Relaxed structures from a DFT study of an O vacancy near the interface of amorphous HfO2 on amorphous Al2O3

They can include metastable forms and reference structures, such as a clean host or a free molecule. Learned potentials proposed many of the starting structures, and made any amorphous part.

A periodic cell (Al52Hf40O157, charge +1, net moment 1 μB), relaxed in r2SCAN:
249
Lattice="11 0 0 0 11 0 0 0 23.3476" pbc="T T T"
O 0.776 4.549 0.105
Hf 10.969 6.56 0.268
Hf 1.081 9.576 0.304
Hf 4.798 2.315 0.45
O 3.859 5.515 0.52
O 9.721 3.052 0.555
O 6.828 7.189 0.65
Hf 8.193 1.808 0.809
Hf 4.465 10.038 0.924
Hf 7.848 8.888 1.145
O 9.628 7.925 1.174
O 1.28 7.745 1.401
O 4.318 7.863 1.376
O 8.416 10.919 1.454
O 1.163 2.045 1.63
O 7.489 4.992 1.611
O 4.132 0.99 1.768
Hf 5.386 5.857 1.903
O 5.077 3.731 1.981
O 10.233 5.605 2.049
O 6.113 9.792 1.993
O 0.253 10.074 2.047
O 2.785 9.918 2.085
Hf 0.079 3.789 2.184
O 6.882 1.721 2.514
Hf 2.306 0.833 2.78
Hf 2.854 7.993 3.017
Hf 10.647 8.327 2.984
O 1.647 4.464 3.07
O 8.363 9.066 3.181
O 3.886 6.307 3.343
Hf 8.45 5.276 3.351
Hf 7.36 10.935 3.432
O 9.556 3.464 3.523
O 6.61 6.486 3.526
Hf 5.378 2.736 3.764
O 1.214 7.285 3.893
O 3.578 1.821 4.077
O 9.414 6.985 4.132
O 8.998 0.631 4.439
O 7.13 3.974 4.35
O 1.271 0.94 4.456
Hf 2.602 5.197 4.641
O 3.443 8.989 4.58
O 4.533 4.299 4.663
Hf 7.498 7.961 4.762
O 10.752 9.2 4.837
O 6.516 9.838 4.951
O 6.529 1.577 5.135
Hf 8.465 2.549 5.113
Hf 10.775 0.089 5.455
O 1.95 3.516 5.576
Hf 5.704 5.632 5.702
O 7.745 6.077 5.774
O 5.767 7.65 5.869
O 10.019 5.019 6.037
Hf 10.551 7.185 5.995
Hf 4.667 9.35 6.045
O 4.235 0.335 6.097
Hf 2.659 1.648 6.134
O 1.29 6 6.09
O 10.306 2.106 6.201
O 8.679 8.548 6.243
O 3.777 6.041 6.408
O 1.443 0.018 6.789
O 4.392 2.856 7.029
O 8.075 3.175 6.963
Hf 0.617 4.114 6.998
Hf 5.693 1.273 7.225
O 0.927 8.239 7.236
O 9.922 10.62 7.363
O 7.761 0.817 7.496
Hf 8.44 5.118 7.48
Hf 7.922 9.827 7.521
O 6.258 5.054 7.553
Hf 2.497 6.963 7.704
O 5.88 10.144 7.729
O 1.621 2.417 7.83
O 9.7 6.845 7.829
O 3.661 8.731 7.789
Hf 9.447 1.789 8.105
Hf 0.662 9.95 8.34
O 10.079 3.809 8.418
O 1.516 5.287 8.405
O 3.881 0.803 8.669
Hf 4.92 4.032 8.699
O 6.04 2.343 8.972
O 4.126 5.905 9.312
O 8.379 9.212 9.306
O 10.992 0.807 9.359
Hf 4.286 9.925 9.411
O 8.377 5.485 9.529
Hf 2.227 1.667 9.627
O 3.192 3.519 9.693
O 2.131 10.347 9.733
Hf 9.451 7.32 9.823
O 2.182 7.304 9.888
O 10.991 8.698 9.878
O 8.87 2.182 9.999
O 5.795 8.444 9.999
Hf 2.173 5.226 10.3
O 5.841 10.923 10.449
Hf 9.584 4.053 10.525
O 0.787 3.768 10.556
O 5.615 3.973 10.814
Hf 5.616 1.864 10.912
Hf 4.565 7.124 10.878
O 10.543 6.044 10.992
Hf 7.267 9.587 11.038
O 3.721 1.504 11.25
O 3.63 8.931 11.21
Hf 10.199 0.838 11.298
Hf 1.518 8.879 11.329
O 8.394 7.855 11.461
O 1.29 1.437 11.591
O 8.253 0.261 11.753
O 3.206 5.962 11.998
O 6.157 6.479 12.028
O 10.167 2.693 12.119
O 8.251 4.426 12.053
Al 6.517 4.734 12.079
O 10.993 10.103 12.092
Al 0.875 3.166 12.23
Al 2.751 1.201 12.734
O 6.493 2.067 12.718
Al 10.745 6.27 12.759
O 1.114 7.448 12.816
Al 7.51 7.319 12.955
O 6.857 9.078 12.976
O 0.647 4.772 13.095
O 2.138 10.452 13.228
Al 8.136 1.306 13.335
O 2.25 2.905 13.362
O 4.275 0.623 13.625
O 9.07 6.33 13.557
Al 2.73 6.606 13.619
O 9.837 0.714 13.675
O 6.576 4.554 13.867
Al 0.35 10.652 13.868
Al 8.37 4.519 13.983
O 3.547 8.183 13.989
Al 5.646 1.514 14.204
O 8.641 2.786 14.305
Al 3.596 10.011 14.264
O 7.038 0.44 14.533
O 4.366 5.827 14.474
Al 1.528 4.091 14.672
O 6.751 7.293 14.723
Al 6.838 9.67 14.656
O 0.877 1.191 14.884
Al 10.234 2.102 14.914
Al 4.894 7.497 15.003
Al 5.37 4.564 15.135
O 1.938 5.845 15.073
O 10.827 9.62 15.206
O 5.181 9.483 15.297
O 5.242 2.739 15.432
O 10.845 3.8 15.35
O 8.229 9.151 15.622
O 8.424 5.178 15.793
O 3.118 10.849 15.78
Al 8.21 7.271 15.868
Al 2.196 1.358 16.037
O 2.414 3.208 15.986
O 9.981 7.055 16.195
O 9.671 1.194 16.327
Al 10.255 5.17 16.437
Al 9.324 10.395 16.35
Al 0.053 8.431 16.49
O 4.29 7.302 16.665
Al 2.291 6.265 16.806
O 5.85 4.854 16.877
Al 4.34 10.304 17.021
O 1.63 7.929 17.142
Al 5.534 2.36 17.209
Al 7.637 4.658 17.339
O 7.275 2.831 17.427
O 0.722 5.531 17.376
O 5.367 0.674 17.468
O 7.355 7.126 17.463
Al 8.562 1.642 17.587
O 10.354 9.67 17.632
O 8.036 10.97 17.615
O 2.466 1.563 17.752
Al 2.524 3.399 17.782
Al 5.609 7.59 17.787
O 9.584 4.362 17.936
O 3.18 5.173 17.91
O 5.488 9.298 18.021
O 2.938 10.098 18.205
O 4.391 3.145 18.405
Al 4.889 4.953 18.434
Al 6.804 10.303 18.646
Al 2.103 8.678 18.668
O 1.145 3.567 18.947
Al 0.143 5.079 19.048
O 7.625 5.117 19.09
O 5.32 6.554 19.149
O 9.228 1.997 19.164
Al 8.007 6.983 19.245
Al 10.687 10.361 19.232
Al 2.666 0.544 19.258
O 9.73 6.9 19.486
O 7.601 8.873 19.455
O 0.833 0.637 19.555
Al 8.827 3.811 19.576
O 0.688 8.991 19.693
O 3.053 7.947 19.931
O 6.751 0.43 20.119
O 1.085 6.266 20.056
Al 0.941 2.318 20.173
O 5.351 4.408 20.24
O 2.702 2.039 20.312
Al 3.941 3.243 20.426
O 9.466 10.664 20.446
Al 10.973 7.587 20.471
O 3.792 10.716 20.51
Al 8.348 1.221 20.562
O 10.243 4.255 20.551
O 7.864 2.978 20.842
Al 2.686 6.369 20.794
Al 5.758 6.065 20.921
O 7.273 6.989 20.981
O 2.98 4.613 21.144
Al 3.946 8.976 21.089
Al 5.31 0.335 21.24
Al 7.181 8.725 21.151
O 5.051 2.262 21.45
O 5.619 9.397 21.493
Al 6.41 3.474 21.589
O 4.383 6.973 21.651
O 0.435 2.446 21.898
O 10.979 8.154 22.2
Al 9.49 10.42 22.194
O 8.642 0.972 22.345
Al 10.335 3.896 22.357
O 6.41 5.069 22.35
O 2.012 6.502 22.529
O 8.199 9.259 22.488
O 9.381 5.514 22.752
O 3.165 8.972 22.771
Al 2.556 4.707 22.923
O 5.28 0.392 23.026
O 1.92 0.255 23.153
Al 1.521 1.918 23.204
O 2.971 2.966 23.217
Al 3.545 7.199 23.244
O 6.708 2.723 23.254
Al 7.709 5.744 23.338

A periodic cell (Al52Hf40O157, charge +1, net moment 1 μB), relaxed in r2SCAN:
249
Lattice="11 0 0 0 11 0 0 0 23.3476" pbc="T T T"
O 0.8 4.496 0.055
Hf 10.997 6.518 0.282
Hf 1.102 9.597 0.301
Hf 4.765 2.302 0.482
O 9.739 3.023 0.53
O 3.897 5.457 0.483
O 6.853 7.156 0.622
Hf 8.185 1.829 0.818
Hf 4.503 10.013 0.903
Hf 7.872 8.857 1.132
O 9.62 7.86 1.179
O 4.346 7.83 1.346
O 1.292 7.718 1.395
O 8.424 10.924 1.422
O 7.504 4.928 1.551
O 4.213 0.942 1.809
O 1.242 1.983 1.902
Hf 5.409 5.85 1.905
O 2.733 9.92 1.906
O 5.08 3.711 1.986
O 10.26 5.55 2.013
O 6.147 9.763 1.975
O 0.216 10.02 2.043
Hf 0.182 3.671 2.127
O 6.929 1.73 2.539
Hf 2.384 0.81 2.864
O 1.672 4.546 3.017
Hf 2.865 8.011 2.969
Hf 10.662 8.304 2.977
O 8.397 9.06 3.169
Hf 8.53 5.239 3.251
O 3.914 6.343 3.34
Hf 7.407 10.926 3.419
O 9.612 3.427 3.479
O 6.684 6.469 3.469
Hf 5.422 2.754 3.792
O 1.27 7.302 3.901
O 3.637 1.866 4.123
O 9.421 6.948 4.132
O 7.199 3.991 4.336
O 3.481 9.156 4.431
O 9.025 0.628 4.451
O 1.357 0.868 4.56
O 4.563 4.335 4.65
Hf 2.592 5.217 4.61
Hf 7.499 7.942 4.735
O 10.761 9.179 4.843
O 6.537 9.848 4.931
Hf 8.514 2.568 5.099
O 6.56 1.604 5.168
Hf 10.796 0.065 5.472
O 1.95 3.527 5.561
Hf 5.69 5.645 5.734
O 5.705 7.66 5.749
O 7.704 6.139 5.862
O 9.984 4.998 6.035
Hf 10.523 7.178 6
Hf 4.657 9.379 5.986
O 4.246 0.354 6.106
O 1.263 5.995 6.081
Hf 2.666 1.661 6.155
O 10.33 2.108 6.213
O 8.676 8.555 6.223
O 3.76 6.059 6.407
O 1.454 0.018 6.862
O 4.402 2.865 7.04
O 8.08 3.162 6.966
Hf 0.606 4.113 6.982
Hf 5.716 1.284 7.216
O 0.906 8.232 7.244
O 9.92 10.615 7.364
O 7.763 0.807 7.543
Hf 8.418 5.11 7.49
Hf 7.918 9.821 7.512
O 6.237 5.043 7.58
Hf 2.479 6.967 7.696
O 3.651 8.738 7.74
O 5.877 10.131 7.696
O 1.623 2.437 7.838
O 9.688 6.836 7.837
Hf 9.448 1.794 8.107
O 10.077 3.809 8.428
O 1.5 5.291 8.403
Hf 0.647 9.94 8.352
O 3.87 0.797 8.668
Hf 4.909 4.016 8.719
O 6.037 2.332 8.987
O 4.117 5.89 9.321
O 8.373 9.202 9.3
O 10.989 0.803 9.37
Hf 4.276 9.913 9.381
O 8.367 5.476 9.543
Hf 2.223 1.65 9.62
O 3.173 3.51 9.71
O 2.126 10.334 9.744
Hf 9.441 7.315 9.824
O 2.195 7.312 9.886
O 10.985 8.683 9.905
O 8.877 2.178 10.012
O 5.785 8.431 9.986
Hf 2.163 5.222 10.29
O 5.832 10.909 10.431
Hf 9.576 4.053 10.528
O 0.765 3.78 10.566
O 5.599 3.953 10.832
Hf 5.616 1.845 10.921
Hf 4.547 7.124 10.875
O 10.527 6.044 11.001
Hf 7.257 9.583 11.026
O 3.63 8.934 11.213
Hf 10.194 0.841 11.298
O 3.719 1.492 11.253
Hf 1.518 8.882 11.332
O 8.375 7.85 11.457
O 1.286 1.441 11.594
O 8.247 0.254 11.759
O 3.188 5.963 12.002
O 6.138 6.472 12.036
O 10.161 2.686 12.145
O 8.234 4.418 12.068
Al 6.498 4.727 12.086
O 10.991 10.111 12.102
Al 0.869 3.168 12.231
Al 2.746 1.204 12.734
O 6.489 2.052 12.734
Al 10.728 6.271 12.762
O 1.098 7.449 12.827
Al 7.492 7.319 12.944
O 6.847 9.08 12.972
O 0.629 4.773 13.105
O 2.136 10.453 13.241
Al 8.127 1.294 13.342
O 2.248 2.915 13.36
O 4.269 0.629 13.637
O 9.049 6.335 13.561
Al 2.702 6.612 13.612
O 9.819 0.702 13.705
O 6.551 4.535 13.877
Al 0.346 10.654 13.869
Al 8.347 4.509 13.98
O 3.531 8.18 13.996
Al 5.645 1.504 14.221
O 8.627 2.779 14.325
Al 3.593 10.014 14.273
O 4.354 5.813 14.489
O 7.034 0.43 14.551
Al 1.518 4.096 14.664
O 6.735 7.306 14.72
Al 6.824 9.661 14.654
O 0.882 1.197 14.875
Al 10.233 2.104 14.905
Al 4.875 7.489 15
Al 5.348 4.541 15.145
O 1.925 5.847 15.073
O 10.821 9.633 15.22
O 5.168 9.48 15.3
O 10.838 3.8 15.357
O 5.259 2.712 15.477
O 8.209 9.17 15.647
O 8.394 5.177 15.785
O 3.128 10.868 15.795
Al 8.194 7.281 15.85
Al 2.191 1.363 16.04
O 2.408 3.207 15.978
O 9.961 7.05 16.174
O 9.724 1.217 16.356
Al 10.231 5.173 16.418
Al 9.327 10.412 16.353
Al 0.036 8.419 16.482
O 4.266 7.287 16.663
Al 2.284 6.276 16.797
O 5.823 4.804 16.903
Al 4.321 10.319 17.049
O 1.617 7.934 17.14
Al 5.553 2.361 17.261
Al 7.614 4.696 17.345
O 0.693 5.553 17.363
O 7.337 7.12 17.444
O 5.405 0.661 17.517
O 7.303 2.841 17.547
Al 8.647 1.699 17.622
O 10.307 9.617 17.634
O 8.087 0.041 17.664
O 2.461 1.577 17.768
Al 2.482 3.407 17.765
Al 5.589 7.589 17.779
O 9.528 4.364 17.919
O 3.146 5.16 17.906
O 5.476 9.295 18.017
O 2.9 10.114 18.209
O 4.336 3.12 18.443
Al 4.85 4.951 18.45
Al 6.783 10.349 18.601
Al 2.089 8.678 18.67
O 1.069 3.54 18.872
Al 0.135 5.127 19.034
O 7.596 5.191 19.095
O 5.29 6.554 19.131
O 9.438 2.03 19.219
Al 8.024 7.045 19.224
Al 10.631 10.293 19.23
Al 2.571 0.561 19.268
O 0.741 0.631 19.44
O 7.626 8.914 19.407
O 9.751 6.89 19.473
Al 8.758 3.917 19.579
O 0.679 8.979 19.707
Al 0.254 2.324 19.848
O 3.049 7.941 19.92
O 6.76 0.426 20.101
O 1.097 6.259 20.055
O 5.33 4.407 20.218
Al 3.911 3.214 20.384
O 2.61 1.983 20.471
O 10.224 4.254 20.494
Al 10.983 7.569 20.504
O 3.755 10.722 20.488
O 9.46 10.675 20.473
Al 8.338 1.202 20.576
O 7.806 2.944 20.719
Al 2.705 6.355 20.789
Al 5.792 6.063 20.885
O 7.275 7.04 20.938
O 2.967 4.588 21.101
Al 7.193 8.773 21.112
Al 3.938 8.979 21.072
Al 5.293 0.336 21.199
O 5.051 2.228 21.356
O 5.616 9.415 21.433
Al 6.384 3.443 21.554
O 4.402 6.944 21.624
O 0.294 2.389 21.66
Al 1.889 1.773 22.129
O 0.001 8.124 22.216
Al 9.485 10.457 22.246
O 8.604 0.998 22.338
O 6.49 5.051 22.267
Al 10.379 3.847 22.353
O 2.04 6.466 22.523
O 8.191 9.275 22.478
O 9.415 5.48 22.709
O 3.195 8.949 22.747
O 1.78 0.239 22.87
Al 2.568 4.658 22.898
O 5.204 0.391 22.981
O 2.961 2.876 23.088
O 6.665 2.686 23.219
Al 3.573 7.162 23.218
Al 7.747 5.717 23.306

A periodic cell (Al52Hf40O157, charge -2), relaxed in r2SCAN:
249
Lattice="11 0 0 0 11 0 0 0 23.3476" pbc="T T T"
Al 1.489 1.66 0.005
Al 7.751 5.665 0.017
O 0.765 4.508 0.12
Hf 0.003 6.547 0.181
Hf 4.758 2.272 0.431
Hf 1.285 9.459 0.418
O 3.748 5.48 0.505
O 2.459 0.224 0.612
O 9.726 3.032 0.558
O 7.105 7.222 0.589
Hf 8.236 1.783 0.834
Hf 4.302 9.987 1.048
O 1.675 7.486 1.121
Hf 8 8.927 1.078
O 10.029 8.186 1.154
O 4.386 7.837 1.308
O 7.449 4.955 1.621
O 8.604 10.953 1.556
O 1.043 1.99 1.714
O 6.274 9.827 1.781
O 5.069 3.79 1.914
Hf 5.263 5.871 1.899
O 10.128 5.611 2.024
O 4.447 1.256 2.062
Hf 0.039 3.78 2.161
O 0.971 9.729 2.461
O 7.101 1.788 2.662
Hf 2.416 0.773 2.835
Hf 2.761 8.179 2.898
O 1.642 4.434 3.006
O 3.59 10.101 2.985
Hf 10.626 8.264 3.138
O 8.386 8.994 3.172
Hf 8.402 5.259 3.339
O 3.816 6.378 3.277
Hf 7.304 10.859 3.328
O 6.562 6.466 3.517
Hf 5.273 2.707 3.645
O 9.519 3.466 3.551
O 1.125 7.103 3.7
O 3.454 1.937 4.165
O 9.379 6.952 4.212
O 1.224 0.883 4.45
O 7.042 3.968 4.354
O 8.897 0.505 4.509
O 4.469 4.35 4.531
Hf 2.52 5.308 4.494
Hf 7.424 7.936 4.746
O 6.299 9.735 4.728
Hf 8.341 2.468 5.015
O 3.121 8.427 4.986
O 10.739 9.125 4.992
O 6.374 1.581 5.168
Hf 10.723 0.087 5.464
O 1.85 3.603 5.534
Hf 5.701 5.564 5.638
O 7.723 6.045 5.756
O 5.683 7.568 5.872
Hf 4.535 9.288 5.925
O 4.075 0.271 6.08
Hf 2.558 1.695 6.065
O 10.244 2.054 6.147
O 10.081 5.136 6.123
O 1.372 6.124 6.092
Hf 10.549 7.224 6.088
O 8.517 8.623 6.246
O 3.861 5.665 6.723
O 1.363 0.056 6.833
O 4.247 2.82 6.882
O 8.119 3.198 6.867
Hf 0.654 4.202 7.013
Hf 5.58 1.254 7.151
O 0.905 8.239 7.357
O 9.856 10.643 7.414
O 7.671 0.862 7.508
O 6.312 5.007 7.531
Hf 8.428 5.125 7.471
Hf 7.86 9.868 7.579
Hf 2.571 6.981 7.693
O 5.821 10.148 7.668
O 1.58 2.483 7.826
O 3.681 8.721 7.839
O 9.586 6.954 7.855
Hf 9.389 1.824 8.038
O 10.061 3.824 8.401
Hf 4.708 4.155 8.394
O 1.458 5.393 8.449
Hf 0.621 9.973 8.355
O 3.84 0.838 8.676
O 5.881 2.492 8.816
O 4.061 5.964 9.322
O 10.982 0.862 9.358
O 8.354 9.255 9.361
Hf 4.276 9.968 9.394
O 8.38 5.501 9.536
Hf 2.18 1.7 9.607
O 3.175 3.555 9.682
O 2.106 10.364 9.745
Hf 9.425 7.356 9.855
O 10.961 8.723 9.927
O 8.82 2.205 9.966
O 2.188 7.35 9.973
O 5.774 8.483 10.01
Hf 2.152 5.26 10.325
O 5.865 0.011 10.379
O 0.776 3.771 10.545
Hf 9.565 4.057 10.49
Hf 5.529 2.009 10.766
O 5.576 4.049 10.821
Hf 4.527 7.167 10.884
O 10.545 6.062 10.991
Hf 7.218 9.636 11.05
O 3.68 1.524 11.237
O 3.639 8.992 11.236
Hf 10.18 0.839 11.266
Hf 1.517 8.909 11.341
O 8.373 7.895 11.491
O 1.256 1.441 11.591
O 8.257 0.267 11.75
O 8.249 4.457 12.035
Al 6.514 4.785 12.046
O 3.207 5.965 12.025
O 6.138 6.531 12.034
O 10.134 2.691 12.095
O 10.959 10.118 12.102
Al 0.84 3.166 12.216
O 6.449 2.063 12.62
Al 2.723 1.204 12.712
Al 10.743 6.28 12.754
O 1.112 7.457 12.842
Al 7.489 7.352 12.967
O 6.823 9.109 12.995
O 0.625 4.769 13.081
O 2.115 10.443 13.193
Al 8.105 1.339 13.282
O 2.22 2.903 13.347
O 4.222 0.644 13.643
O 9.072 6.343 13.556
Al 2.735 6.614 13.634
O 9.801 0.72 13.683
O 6.584 4.602 13.837
Al 8.369 4.538 13.947
Al 0.318 10.657 13.858
O 3.546 8.192 13.997
Al 5.615 1.558 14.129
Al 3.567 10.011 14.241
O 8.615 2.802 14.275
O 7.008 0.49 14.493
O 4.37 5.87 14.499
Al 1.518 4.056 14.661
O 6.762 7.287 14.73
Al 6.838 9.732 14.659
O 0.858 1.174 14.876
Al 10.198 2.086 14.903
Al 4.911 7.535 15.02
Al 5.396 4.612 15.115
O 1.941 5.805 15.056
O 10.823 9.611 15.202
O 5.229 2.809 15.341
O 10.828 3.773 15.312
O 5.188 9.498 15.285
O 8.229 9.165 15.601
O 8.426 5.167 15.78
O 3.047 10.755 15.764
Al 8.215 7.273 15.872
Al 2.192 1.3 16.028
O 2.398 3.16 15.974
O 9.989 7.043 16.186
O 9.642 1.183 16.321
Al 10.232 5.128 16.412
Al 9.336 10.383 16.355
Al 0.063 8.421 16.488
O 4.363 7.372 16.689
Al 2.238 6.193 16.799
O 5.88 4.848 16.864
Al 4.374 10.263 16.974
Al 5.512 2.382 17.11
O 1.633 7.87 17.114
O 5.273 0.721 17.232
Al 7.665 4.585 17.322
O 0.711 5.431 17.323
O 7.258 2.788 17.358
O 7.393 7.141 17.477
Al 8.528 1.603 17.593
O 10.373 9.663 17.632
O 8.031 10.926 17.615
O 2.496 1.507 17.732
Al 2.556 3.341 17.771
Al 5.66 7.62 17.823
O 9.582 4.261 17.89
O 3.211 5.148 17.857
O 5.593 9.342 18.046
O 2.989 10.028 18.17
O 4.418 3.138 18.375
Al 4.924 4.953 18.431
Al 2.158 8.606 18.645
Al 6.965 10.181 18.763
O 1.183 3.489 18.936
Al 0.16 4.995 19.011
O 7.655 5.053 19.061
Al 2.735 0.469 19.234
O 9.182 1.966 19.157
O 5.374 6.545 19.155
Al 8.054 6.896 19.253
Al 10.742 10.316 19.262
O 9.794 6.711 19.366
O 7.781 8.794 19.511
O 0.909 0.579 19.553
Al 8.853 3.756 19.589
O 0.716 8.9 19.637
O 1.188 6.197 19.873
O 3.133 7.871 19.869
O 6.803 0.379 20.134
Al 1.037 2.257 20.21
O 5.398 4.396 20.227
O 2.793 1.966 20.27
Al 4.023 3.18 20.383
Al 0.018 7.445 20.357
O 10.309 4.166 20.536
O 3.842 10.623 20.481
O 9.551 10.701 20.465
Al 8.392 1.173 20.615
Al 2.739 6.287 20.734
O 7.917 2.963 20.893
Al 5.766 6.049 20.973
O 7.32 6.93 20.977
O 3.028 4.51 21.094
Al 4.03 8.855 21.091
Al 7.334 8.678 21.229
Al 5.33 0.251 21.269
O 5.13 2.207 21.388
O 5.724 9.334 21.433
Al 6.447 3.43 21.629
O 4.366 6.937 21.68
O 0.528 2.356 21.938
O 10.861 7.868 22.039
O 1.956 6.351 22.35
Al 9.824 10.522 22.271
O 8.684 0.957 22.378
Al 10.381 3.826 22.368
O 6.409 5.034 22.383
O 8.395 9.331 22.469
O 3.086 8.937 22.644
O 9.391 5.409 22.733
Al 2.522 4.599 22.873
O 5.089 0.351 23.029
O 2.899 2.846 23.215
O 6.691 2.651 23.287
Al 3.295 7.177 23.325

A periodic cell (Al52Hf40O157, charge -1, net moment 1 μB), relaxed in r2SCAN:
249
Lattice="11 0 0 0 11 0 0 0 23.3476" pbc="T T T"
Al 1.539 1.751 -0.002
Al 7.749 5.684 0.003
O 0.779 4.52 0.119
Hf 0.011 6.556 0.182
Hf 4.796 2.326 0.427
Hf 1.212 9.501 0.37
O 2.366 0.221 0.519
O 3.755 5.521 0.515
O 9.735 3.043 0.56
O 7.057 7.219 0.624
Hf 8.249 1.783 0.815
Hf 4.369 10.024 1.005
O 1.677 7.551 1.102
O 10.018 8.202 1.142
Hf 7.995 8.931 1.077
O 4.365 7.895 1.306
O 7.469 4.966 1.612
O 8.605 10.95 1.551
O 1.072 2.025 1.705
O 6.266 9.851 1.769
O 5.091 3.816 1.919
Hf 5.302 5.894 1.875
O 4.386 1.269 2.01
O 10.154 5.643 2.022
Hf 0.057 3.812 2.176
O 0.955 9.766 2.406
O 7.056 1.774 2.607
Hf 2.396 0.8 2.825
Hf 2.79 8.158 2.947
O 3.547 10.102 2.866
O 1.642 4.445 3.05
Hf 10.622 8.279 3.128
O 8.381 8.999 3.164
Hf 8.403 5.259 3.336
O 3.835 6.392 3.275
Hf 7.335 10.886 3.343
O 6.564 6.468 3.516
Hf 5.286 2.707 3.645
O 9.534 3.481 3.552
O 1.151 7.153 3.676
O 3.48 1.916 4.171
O 9.383 6.954 4.202
O 7.066 3.967 4.346
O 8.924 0.543 4.496
O 1.24 0.904 4.46
O 4.485 4.33 4.544
Hf 2.557 5.308 4.555
Hf 7.418 7.943 4.741
O 6.31 9.755 4.721
O 3.137 8.516 4.936
Hf 8.363 2.495 5.045
O 10.736 9.151 4.959
O 6.405 1.581 5.147
Hf 10.742 0.099 5.473
O 1.898 3.599 5.569
Hf 5.671 5.584 5.655
O 7.704 6.067 5.779
O 5.708 7.607 5.875
Hf 4.558 9.299 5.955
O 4.118 0.288 6.079
Hf 2.593 1.695 6.101
O 10.022 5.108 6.129
O 1.281 6.111 6.057
Hf 10.478 7.216 6.089
O 10.255 2.083 6.168
O 8.544 8.621 6.228
O 3.772 5.888 6.477
O 1.383 0.049 6.833
O 8.078 3.184 6.904
O 4.314 2.843 6.983
Hf 0.618 4.174 6.997
Hf 5.618 1.248 7.152
O 0.869 8.239 7.324
O 9.871 10.633 7.405
O 7.699 0.832 7.478
O 6.245 5.02 7.536
Hf 8.391 5.118 7.485
Hf 2.515 6.986 7.646
Hf 7.877 9.845 7.582
O 5.837 10.137 7.674
O 1.571 2.465 7.831
O 3.657 8.722 7.818
O 9.555 6.939 7.865
Hf 9.397 1.809 8.063
O 10.047 3.812 8.412
O 1.466 5.365 8.408
Hf 0.622 9.963 8.359
Hf 4.85 4.038 8.614
O 3.832 0.809 8.66
O 5.971 2.36 8.905
O 4.093 5.908 9.3
O 10.976 0.837 9.364
O 8.372 9.254 9.371
Hf 4.261 9.941 9.389
O 8.358 5.482 9.545
Hf 2.187 1.676 9.604
O 3.156 3.529 9.687
O 2.104 10.349 9.747
O 2.212 7.329 9.937
Hf 9.422 7.338 9.864
O 10.972 8.693 9.92
O 8.826 2.181 9.982
O 5.779 8.451 9.994
Hf 2.155 5.246 10.29
O 5.841 10.945 10.407
O 0.766 3.78 10.546
Hf 9.566 4.046 10.501
O 5.604 3.987 10.778
Hf 5.591 1.896 10.858
Hf 4.521 7.143 10.856
O 10.53 6.047 10.997
Hf 7.223 9.597 11.059
O 3.707 1.508 11.238
O 3.635 8.968 11.225
Hf 10.174 0.833 11.28
Hf 1.517 8.892 11.341
O 8.361 7.864 11.492
O 1.27 1.438 11.581
O 8.233 0.26 11.76
O 8.237 4.424 12.036
Al 6.505 4.75 12.04
O 3.202 5.944 12.004
O 6.126 6.492 12.016
O 10.146 2.683 12.102
O 10.965 10.108 12.096
Al 0.853 3.164 12.214
Al 2.733 1.197 12.713
O 6.461 2.062 12.686
Al 10.741 6.264 12.759
O 1.11 7.441 12.827
Al 7.474 7.315 12.969
O 6.819 9.079 12.998
O 0.626 4.759 13.09
O 2.12 10.438 13.194
Al 8.111 1.313 13.317
O 2.229 2.895 13.347
O 4.239 0.627 13.638
O 9.062 6.319 13.554
Al 2.736 6.596 13.62
O 9.811 0.708 13.678
O 6.575 4.582 13.835
Al 0.328 10.646 13.859
Al 8.363 4.518 13.953
O 3.54 8.178 13.992
Al 5.619 1.527 14.184
Al 3.569 9.999 14.244
O 8.621 2.786 14.288
O 7.016 0.456 14.518
O 4.368 5.852 14.489
Al 1.521 4.056 14.662
O 6.752 7.271 14.733
Al 6.835 9.694 14.666
O 0.862 1.168 14.877
Al 10.211 2.08 14.908
Al 4.898 7.516 15.018
Al 5.391 4.597 15.12
O 1.944 5.806 15.053
O 10.822 9.6 15.197
O 10.834 3.766 15.322
O 5.18 9.479 15.291
O 5.23 2.794 15.369
O 8.229 9.142 15.608
O 8.425 5.157 15.785
O 3.057 10.767 15.763
Al 8.213 7.256 15.874
Al 2.192 1.306 16.031
O 2.405 3.163 15.974
O 9.988 7.032 16.186
O 9.646 1.171 16.318
Al 10.242 5.127 16.415
Al 9.332 10.372 16.351
Al 0.06 8.412 16.484
O 4.342 7.342 16.687
Al 2.26 6.206 16.793
O 5.874 4.841 16.871
Al 4.365 10.271 16.98
Al 5.518 2.381 17.138
O 1.634 7.877 17.113
O 5.288 0.715 17.258
Al 7.66 4.593 17.328
O 0.725 5.441 17.322
O 7.266 2.791 17.373
O 7.38 7.126 17.476
Al 8.534 1.598 17.588
O 10.37 9.657 17.627
O 8.029 10.922 17.61
O 2.495 1.516 17.737
Al 2.552 3.351 17.77
Al 5.647 7.611 17.816
O 9.598 4.279 17.906
O 3.211 5.147 17.866
O 5.57 9.332 18.038
O 2.977 10.043 18.175
O 4.416 3.137 18.396
Al 4.922 4.954 18.437
Al 2.146 8.619 18.641
Al 6.938 10.191 18.741
O 1.186 3.498 18.939
Al 0.167 5.001 19.005
O 7.656 5.055 19.069
Al 2.721 0.484 19.239
O 9.194 1.962 19.152
O 5.363 6.55 19.161
Al 10.734 10.325 19.249
Al 8.037 6.899 19.258
O 9.774 6.735 19.391
O 7.731 8.793 19.503
O 0.894 0.591 19.56
Al 8.863 3.756 19.584
O 0.711 8.915 19.64
O 1.173 6.21 19.883
O 3.121 7.89 19.873
O 6.791 0.383 20.125
Al 1.021 2.271 20.212
O 5.4 4.405 20.234
O 2.779 1.977 20.288
Al 4.014 3.191 20.382
Al 0.009 7.465 20.364
O 9.526 10.682 20.446
O 10.32 4.153 20.545
O 3.837 10.641 20.484
Al 8.387 1.173 20.6
Al 2.73 6.306 20.727
O 7.917 2.963 20.879
Al 5.748 6.062 20.978
O 7.305 6.936 20.995
O 3.032 4.536 21.093
Al 4.013 8.879 21.09
Al 7.297 8.686 21.217
Al 5.327 0.276 21.258
O 5.126 2.224 21.393
O 5.7 9.355 21.469
Al 6.451 3.449 21.606
O 4.356 6.965 21.686
O 0.534 2.351 21.955
O 10.887 7.907 22.053
Al 9.786 10.485 22.242
O 8.686 0.948 22.365
Al 10.385 3.834 22.374
O 6.393 5.044 22.393
O 1.956 6.372 22.353
O 8.363 9.313 22.464
O 9.398 5.436 22.732
O 3.077 8.973 22.662
Al 2.538 4.639 22.87
O 5.115 0.389 23.028
O 2.938 2.897 23.213
O 6.723 2.673 23.266
Al 3.289 7.208 23.32
